Relaxed structures: Fm-3m Al(100) on P4/mmm NbIr(101)

5 cells of Al(100) on 3 of NbIr(101), with [011] along [010]; the film is strained by +2.3% and +1.4% in the plane and −1.8% along its normal. The learned potential PET-MAD placed the film on the substrate, for up to three pairs of terminations. DFT then relaxed up to 6 Å on each side of the interface, with the rest of the substrate held and the rest of the film rigid, and the same atoms of each slab alone.

The interface (Al30Ir18Nb18), relaxed in r2SCAN+rVV10:
66
Lattice="2.8529 0 0 0 14.3923 0 0 0 38.4" pbc="T T F"
Nb 0.001 0.374 7.334
Nb 0.001 5.172 7.334
Nb 0.001 9.969 7.334
Ir 1.431 2.772 7.526
Ir 1.431 7.569 7.526
Ir 1.431 12.367 7.526
Ir 1.426 0.454 9.555
Ir 1.426 5.251 9.555
Ir 1.426 10.049 9.555
Nb 2.852 2.817 9.778
Nb 2.852 7.615 9.778
Nb 2.852 12.412 9.778
Ir 1.426 2.107 11.999
Nb 0 4.505 11.999
Ir 1.426 6.904 11.999
Nb 0 9.303 11.999
Ir 1.426 11.701 11.999
Nb 0 14.1 11.999
Nb 0 1.404 14.293
Ir 1.426 3.803 14.293
Nb 0 6.202 14.293
Ir 1.426 8.601 14.293
Nb 0 10.999 14.293
Ir 1.426 13.398 14.293
Nb 0 3.05 16.54
Ir 1.427 0.658 16.582
Ir 1.426 5.474 16.609
Nb 0 7.839 16.602
Ir 1.427 10.254 16.6
Nb 0 12.632 16.609
Nb 0.001 0.005 18.807
Ir 1.427 2.363 18.841
Nb 0 4.754 18.823
Nb 0 9.624 18.794
Ir 1.426 7.154 18.968
Ir 1.426 12 18.974
Al 0.001 2.315 20.846
Al 0 7.768 20.931
Al 1.427 10.618 21.133
Al 1.427 13.482 21.128
Al 1.427 5.218 21.203
Al 0.001 0.68 23.036
Al 0 9.327 23.147
Al 0.001 12.155 23.123
Al 0 3.602 23.153
Al 0.001 6.492 23.25
Al 1.427 2.122 25.047
Al 1.427 13.657 25.015
Al 1.427 5.013 25.077
Al 1.427 7.924 25.103
Al 1.427 10.784 25.06
Al 0.001 0.707 27.025
Al 0.001 3.586 27.025
Al 0.001 6.464 27.025
Al 0.001 9.343 27.025
Al 0.001 12.221 27.025
Al 1.425 2.146 29.008
Al 1.425 5.025 29.008
Al 1.425 7.903 29.008
Al 1.425 10.781 29.008
Al 1.425 13.66 29.008
Al 2.851 0.704 31.008
Al 2.851 3.583 31.008
Al 2.851 6.461 31.008
Al 2.851 9.34 31.008
Al 2.851 12.218 31.008

The strained slab of Fm-3m Al(100) alone (Al30), relaxed in r2SCAN+rVV10:
30
Lattice="2.8529 0 0 0 14.3923 0 0 0 23.04" pbc="T T F"
Al 1.429 2.209 6.625
Al 1.429 5.087 6.625
Al 1.429 7.965 6.625
Al 1.429 10.844 6.625
Al 1.429 13.722 6.625
Al 0.003 0.769 8.58
Al 0.003 3.648 8.58
Al 0.003 6.526 8.58
Al 0.003 9.405 8.58
Al 0.003 12.283 8.58
Al 1.429 2.209 10.503
Al 1.429 5.087 10.503
Al 1.429 7.966 10.503
Al 1.429 10.844 10.503
Al 1.429 13.723 10.503
Al 0.003 0.77 12.515
Al 0.003 3.648 12.515
Al 0.003 6.527 12.515
Al 0.003 9.405 12.515
Al 0.003 12.284 12.515
Al 1.428 2.209 14.498
Al 1.428 5.087 14.498
Al 1.428 7.966 14.498
Al 1.428 10.844 14.498
Al 1.428 13.723 14.498
Al 0 0.767 16.498
Al 0 3.646 16.498
Al 0 6.524 16.498
Al 0 9.403 16.498
Al 0 12.281 16.498
